Relaxed structures from a DFT study of interstitial Ge in Si (Fd-3m)

They can include metastable forms, forms that only their symmetry keeps from distorting, and reference structures, such as a clean host or a free molecule. Many lattices were held, and may come from another functional. Learned potentials proposed many of the starting structures, and made any amorphous part.

A supercell with the defect (1 Ge and 216 Si atoms, charge +2), relaxed in r2SCAN:
217
Lattice="16.3327 0 0 0 0 16.3327 0 -16.3327 0" pbc="T T T"
Si 6.119 -15.651 0.682
Si 0.705 -15.631 0.702
Si 3.406 -12.926 0.684
Si 8.819 -12.904 0.674
Si 14.311 -12.906 0.702
Si 0.685 -10.205 0.684
Si 6.119 -10.203 0.682
Si 11.567 -10.203 0.682
Si 3.407 -7.492 0.682
Si 8.841 -7.49 0.685
Si 14.292 -7.492 0.682
Si 0.707 -4.791 0.673
Si 6.12 -4.769 0.685
Si 11.547 -4.789 0.703
Si 8.822 -2.063 0.702
Si 3.408 -2.043 0.682
Si 11.488 -15.571 0.762
Si 14.372 -2.122 0.761
Si 4.763 -14.289 2.044
Si 2.044 -11.566 2.043
Si 7.471 -11.555 2.049
Si 12.926 -11.556 2.048
Si 4.764 -8.847 2.044
Si 10.205 -8.847 2.044
Si 15.654 -8.848 2.044
Si 2.055 -6.139 2.049
Si 7.483 -6.128 2.043
Si 12.934 -6.138 2.048
Si 4.764 -3.405 2.044
Si 2.054 -0.684 2.047
Si 7.473 -0.677 2.048
Si 15.662 -14.281 2.051
Si 10.128 -14.209 2.121
Si 15.734 -3.482 2.121
Si 10.197 -3.413 2.052
Si 12.93 -0.681 2.112
Si 8.82 -15.662 3.429
Si 3.406 -15.65 3.408
Si 14.311 -15.631 3.428
Si 0.688 -12.922 3.412
Si 6.121 -12.928 3.406
Si 11.576 -12.904 3.43
Si 3.403 -10.207 3.405
Si 8.844 -10.205 3.406
Si 14.294 -10.205 3.408
Si 0.682 -7.49 3.406
Si 6.123 -7.488 3.405
Si 11.565 -7.49 3.408
Si 3.406 -4.767 3.406
Si 8.837 -4.773 3.413
Si 14.281 -4.79 3.429
Si 11.547 -2.063 3.428
Si 0.707 -2.034 3.43
Si 6.12 -2.046 3.408
Si 2.044 -14.29 4.766
Si 7.472 -14.285 4.777
Si 12.926 -14.285 4.777
Si 4.763 -11.567 4.766
Si 10.201 -11.555 4.778
Si 15.653 -11.566 4.766
Si 2.044 -8.848 4.765
Si 7.484 -8.846 4.766
Si 12.93 -8.847 4.767
Si 4.765 -6.127 4.766
Si 10.207 -6.128 4.767
Si 15.658 -6.138 4.777
Si 2.055 -3.409 4.778
Si 7.482 -3.404 4.767
Si 12.933 -3.409 4.777
Si 4.763 -0.68 4.767
Si 10.202 -0.677 4.777
Si 15.658 -0.684 4.776
Si 6.119 -15.654 6.13
Si 11.567 -15.652 6.131
Si 0.685 -15.649 6.129
Si 3.403 -12.929 6.126
Si 8.844 -12.929 6.129
Si 14.294 -12.926 6.129
Si 0.682 -10.207 6.126
Si 6.123 -10.208 6.126
Si 11.568 -10.203 6.131
Si 3.403 -7.487 6.126
Si 8.844 -7.488 6.127
Si 14.29 -7.491 6.13
Si 0.682 -4.767 6.129
Si 6.123 -4.766 6.127
Si 11.565 -4.769 6.13
Si 3.407 -2.043 6.131
Si 8.841 -2.046 6.129
Si 14.292 -2.043 6.131
Si 4.764 -14.288 7.485
Si 10.206 -14.289 7.487
Si 15.655 -14.288 7.485
Si 2.044 -11.566 7.484
Si 7.484 -11.567 7.487
Si 12.931 -11.566 7.486
Si 4.764 -8.847 7.486
Si 10.206 -8.847 7.486
Si 15.655 -8.846 7.485
Si 2.044 -6.127 7.487
Si 7.484 -6.127 7.485
Si 12.93 -6.128 7.486
Si 4.764 -3.405 7.486
Si 10.205 -3.405 7.486
Si 15.654 -3.405 7.486
Si 2.044 -0.68 7.486
Si 7.483 -0.68 7.486
Si 12.93 -0.681 7.486
Si 3.408 -15.653 8.841
Si 14.292 -15.651 8.841
Si 8.842 -15.65 8.844
Si 0.683 -12.928 8.843
Si 6.123 -12.928 8.846
Si 11.565 -12.926 8.844
Si 3.403 -10.207 8.846
Si 8.845 -10.207 8.846
Si 14.29 -10.202 8.841
Si 0.682 -7.487 8.846
Si 6.124 -7.487 8.847
Si 11.568 -7.492 8.842
Si 3.403 -4.766 8.846
Si 8.844 -4.767 8.844
Si 14.294 -4.769 8.844
Si 0.685 -2.045 8.843
Si 6.119 -2.042 8.842
Si 11.567 -2.043 8.842
Si 2.057 -14.283 10.192
Si 7.483 -14.29 10.205
Si 12.934 -14.286 10.195
Si 4.765 -11.566 10.206
Si 10.207 -11.566 10.205
Si 15.66 -11.554 10.192
Si 2.044 -8.845 10.205
Si 7.484 -8.848 10.206
Si 12.931 -8.847 10.205
Si 4.763 -6.127 10.206
Si 10.201 -6.139 10.194
Si 15.653 -6.128 10.205
Si 2.044 -3.404 10.205
Si 7.471 -3.409 10.194
Si 12.926 -3.409 10.195
Si 4.764 -0.68 10.205
Si 10.202 -0.684 10.196
Si 15.658 -0.677 10.195
Si 0.708 -15.661 11.541
Si 11.548 -15.632 11.545
Si 14.282 -12.903 11.542
Si 11.576 -4.791 11.543
Si 14.311 -2.063 11.545
Si 8.819 -2.034 11.543
Si 6.121 -15.649 11.565
Si 3.407 -12.928 11.567
Si 8.838 -12.922 11.561
Si 0.683 -10.204 11.567
Si 6.123 -10.207 11.568
Si 11.565 -10.205 11.565
Si 3.404 -7.487 11.567
Si 8.844 -7.49 11.568
Si 14.294 -7.49 11.564
Si 0.689 -4.773 11.561
Si 6.121 -4.767 11.567
Si 3.406 -2.045 11.565
Si 15.734 -14.21 12.848
Si 10.128 -3.482 12.848
Si 4.765 -14.288 12.927
Si 10.198 -14.281 12.921
Si 2.057 -11.554 12.922
Si 7.483 -11.566 12.929
Si 12.934 -11.556 12.924
Si 4.764 -8.846 12.927
Si 10.206 -8.848 12.928
Si 15.655 -8.846 12.927
Si 2.045 -6.127 12.929
Si 7.472 -6.138 12.924
Si 12.926 -6.138 12.924
Si 4.763 -3.405 12.928
Si 15.662 -3.413 12.92
Si 2.055 -0.676 12.924
Si 7.473 -0.684 12.925
Si 12.93 -0.681 12.86
Si 14.376 -15.568 14.206
Si 11.488 -2.124 14.21
Si 3.408 -15.651 14.29
Si 8.822 -15.632 14.271
Si 0.708 -12.903 14.3
Si 6.121 -12.926 14.289
Si 11.548 -12.906 14.271
Si 3.408 -10.203 14.292
Si 8.842 -10.205 14.289
Si 14.292 -10.202 14.29
Si 0.685 -7.49 14.288
Si 6.119 -7.491 14.293
Si 11.567 -7.492 14.291
Si 3.406 -4.769 14.288
Si 8.82 -4.79 14.301
Si 14.312 -4.789 14.27
Si 0.705 -2.063 14.27
Si 6.119 -2.043 14.291
Si 2.055 -14.285 15.648
Si 15.658 -11.556 15.648
Si 10.202 -6.138 15.649
Si 7.472 -3.409 15.649
Si 7.473 -14.285 15.656
Si 12.93 -14.221 15.652
Si 4.764 -11.566 15.652
Si 10.202 -11.557 15.656
Si 2.045 -8.847 15.652
Si 7.483 -8.847 15.652
Si 12.93 -8.847 15.652
Si 4.763 -6.128 15.652
Si 15.658 -6.138 15.656
Si 12.93 -3.474 15.653
Si 2.054 -3.408 15.656
Si 4.764 -0.68 15.652
Si 10.138 -0.681 15.653
Ge 12.931 -0.679 15.651
Si 15.723 -0.68 15.652
